Relaxed surfaces of Na4OAu2 (P4/nmm)

Miller indices refer to the conventional cell with roughly a = 4.0 Å, c = 14.9 Å. A slab's termination, or an adsorbate's site, needn't be the most stable one. Unless it was free, the lattice is the bulk crystal's, which may come from another functional.

A (101) slab (12 Au, 24 Na and 6 O atoms), relaxed in r2SCAN:
42
Lattice="4.031 0 0 0 15.2906 0 0 0 26.9728" pbc="T T F"
Na 1.008 1.767 7.509
Na 1.008 6.362 7.773
Au 3.023 3.876 8.113
Na 3.023 13.964 8.761
Au 3.023 8.345 9.082
O 1.008 0.02 9.186
Na 1.008 10.82 9.261
Na 3.023 1.297 9.513
Au 1.008 3.615 10.066
O 3.023 12.189 10.233
Na 3.023 5.804 10.305
Na 1.008 13.375 10.65
Au 1.008 8.065 11.031
Na 1.008 0.771 11.461
Na 3.023 10.29 11.497
Au 3.023 2.986 12.009
Na 1.008 5.269 12.452
Na 3.023 12.904 12.534
Au 3.023 7.391 12.959
O 1.008 14.238 12.984
Na 3.023 0.239 13.448
Na 1.008 9.738 13.525
Au 1.008 2.586 14.014
O 3.023 11.03 13.989
Na 1.008 12.364 14.439
Na 3.023 4.708 14.521
Au 1.008 6.991 14.964
Na 3.023 9.206 15.512
Na 1.008 14.978 15.476
Au 3.023 1.912 15.942
Na 3.023 11.893 16.323
Na 1.008 4.173 16.668
O 1.008 13.079 16.739
Au 3.023 6.363 16.907
Na 1.008 8.681 17.46
Na 3.023 14.448 17.712
O 3.023 9.957 17.787
Au 1.008 1.632 17.891
Na 1.008 11.304 18.212
Au 1.008 6.101 18.86
Na 3.023 3.616 19.2
Na 3.023 8.21 19.464

A (001) slab (4 Au, 8 Na and 2 O atoms), relaxed in r2SCAN:
14
Lattice="4.031 0 0 0 4.031 0 0 0 29.5697" pbc="T T F"
Na 3.023 1.008 7.566
Au 1.008 1.008 9.688
Au 3.023 3.023 9.784
Na 3.023 1.008 12.022
Na 1.008 3.023 12.01
O 1.008 1.008 13.432
Na 3.023 1.008 14.789
Na 1.008 3.023 14.781
O 3.023 3.023 16.138
Na 1.008 3.023 17.547
Na 3.023 1.008 17.56
Au 1.008 1.008 19.786
Au 3.023 3.023 19.882
Na 1.008 3.023 22.003

A (201) slab (24 Au, 48 Na and 12 O atoms), relaxed in r2SCAN with the first 32 atoms held:
84
Lattice="4.031 0 0 0 29.7735 0 0 0 26.8016" pbc="T T F"
O 3.023 12.855 11.219
Na 1.008 14.205 11.404
Na 3.023 29.091 11.404
O 1.008 0.667 11.588
Na 3.023 2.055 11.778
Na 1.008 16.942 11.778
Au 1.008 4.401 12.098
Au 3.023 19.19 12.085
Na 3.023 6.625 12.402
Na 1.008 21.512 12.402
Au 1.008 8.947 12.72
Au 3.023 23.735 12.706
Na 3.023 11.195 13.027
Na 1.008 26.081 13.027
O 3.023 27.469 13.216
Na 3.023 13.932 13.401
Na 1.008 28.818 13.401
O 1.008 15.281 13.585
Na 1.008 1.782 13.775
Na 3.023 16.669 13.775
Au 3.023 4.03 14.082
Au 1.008 19.015 14.095
Na 1.008 6.352 14.399
Na 3.023 21.239 14.399
Au 3.023 8.575 14.703
Au 1.008 23.561 14.717
Na 1.008 10.922 15.024
Na 3.023 25.809 15.024
O 3.023 12.309 15.213
Na 1.008 13.659 15.398
Na 3.023 28.546 15.398
O 1.008 0.122 15.582
Na 3.023 2.487 7.32
Na 3.023 10.696 7.418
Na 3.023 7.042 7.591
Na 1.008 22.022 7.602
Na 3.023 29.56 7.606
O 1.008 1.048 7.813
Na 1.008 17.37 7.794
Au 1.008 4.845 8.177
Au 3.023 19.581 8.181
Na 1.008 26.582 8.557
Au 1.008 9.199 8.724
Au 3.023 24.124 8.727
O 3.023 27.954 9.313
Na 3.023 14.364 9.416
Na 1.008 29.229 9.506
Na 1.008 2.227 9.692
O 1.008 15.87 9.686
Na 3.023 17.123 9.811
Au 3.023 4.529 10.091
Au 1.008 19.57 10.124
Na 1.008 6.813 10.209
Na 3.023 21.752 10.191
Na 1.008 11.552 10.595
Au 3.023 9.023 10.693
Au 1.008 24.071 10.702
Na 3.023 26.346 10.893
Na 1.008 16.404 15.909
Au 1.008 3.954 16.109
Au 3.023 18.679 16.1
Na 3.023 1.425 16.206
Na 3.023 6.164 16.592
Na 1.008 20.998 16.61
Au 1.008 8.447 16.71
Au 3.023 23.18 16.677
Na 1.008 25.627 16.991
Na 3.023 10.75 17.11
O 3.023 26.88 17.115
Na 3.023 13.521 17.296
Na 1.008 28.386 17.386
O 1.008 14.796 17.489
Au 3.023 3.777 18.078
Au 1.008 18.627 18.074
Na 3.023 16.168 18.245
Au 3.023 8.132 18.625
Au 1.008 23.17 18.621
O 3.023 11.929 18.988
Na 3.023 25.38 19.008
Na 1.008 5.935 19.211
Na 1.008 13.191 19.195
Na 3.023 20.728 19.199
Na 1.008 2.281 19.383
Na 1.008 10.49 19.482

A (203) slab (24 Au, 48 Na and 12 O atoms), relaxed in r2SCAN with the first 34 atoms held:
84
Lattice="4.031 0 0 0 31.8819 0 0 0 27.6434" pbc="T T F"
Au 1.008 7.081 11.913
Au 3.023 22.93 11.876
Au 3.023 1.98 12
Na 1.008 12.501 11.957
Au 1.008 18.013 12.038
Na 3.023 28.442 11.957
O 1.008 29.702 12.473
Na 3.023 9.18 12.774
Na 1.008 25.121 12.774
Na 1.008 4.148 12.889
Na 3.023 20.089 12.889
Na 1.008 15.057 13.005
Na 3.023 30.998 13.005
O 3.023 26.417 13.305
Au 3.023 6.224 13.74
Na 3.023 11.736 13.822
Au 1.008 22.257 13.778
Na 1.008 27.677 13.822
Au 1.008 1.307 13.903
Au 3.023 17.156 13.865
O 1.008 12.997 14.338
Na 1.008 8.416 14.639
Na 3.023 24.357 14.639
Na 3.023 3.384 14.754
Na 1.008 19.325 14.754
Na 3.023 14.292 14.869
Na 1.008 30.233 14.869
O 3.023 9.711 15.17
Au 1.008 5.552 15.643
Au 3.023 21.401 15.605
Au 3.023 0.451 15.73
Na 1.008 10.972 15.687
Na 3.023 26.913 15.687
Au 1.008 16.484 15.768
Na 1.008 1.34 7.407
Au 3.023 3.362 8.321
Na 3.023 29.921 8.318
Na 1.008 5.896 8.406
Au 1.008 19.632 8.487
Na 3.023 22.006 8.471
Na 1.008 26.786 8.754
O 1.008 31.218 8.866
Na 1.008 16.517 9.213
Na 3.023 0.595 9.306
O 3.023 27.945 9.6
Au 3.023 7.638 10.027
Au 3.023 18.631 10.131
Au 1.008 23.9 10.068
Au 1.008 2.852 10.2
Na 3.023 13.22 10.162
Na 1.008 29.172 10.154
Na 1.008 10.038 10.523
O 1.008 14.56 10.694
Na 3.023 4.955 10.816
Na 3.023 25.92 10.797
Na 1.008 21.007 10.871
Na 3.023 15.815 11.136
Na 1.008 31.754 11.168
O 3.023 11.278 11.503
O 1.008 28.136 16.141
Na 3.023 7.659 16.476
Na 1.008 23.599 16.508
Na 1.008 2.577 16.827
Na 1.008 13.493 16.847
Na 3.023 18.407 16.773
O 3.023 24.853 16.949
Na 3.023 29.375 17.12
Au 3.023 4.68 17.444
Na 3.023 10.242 17.49
Au 1.008 20.783 17.512
Na 1.008 26.194 17.481
Au 3.023 15.513 17.575
Au 1.008 31.776 17.616
O 1.008 11.468 18.043
Na 1.008 6.936 18.338
Na 3.023 22.896 18.43
O 3.023 8.196 18.778
Na 3.023 12.627 18.89
Na 3.023 1.636 19.237
Na 1.008 17.408 19.172
Au 3.023 19.782 19.156
Au 1.008 4.169 19.322
Na 1.008 9.493 19.325
Na 3.023 6.192 20.237
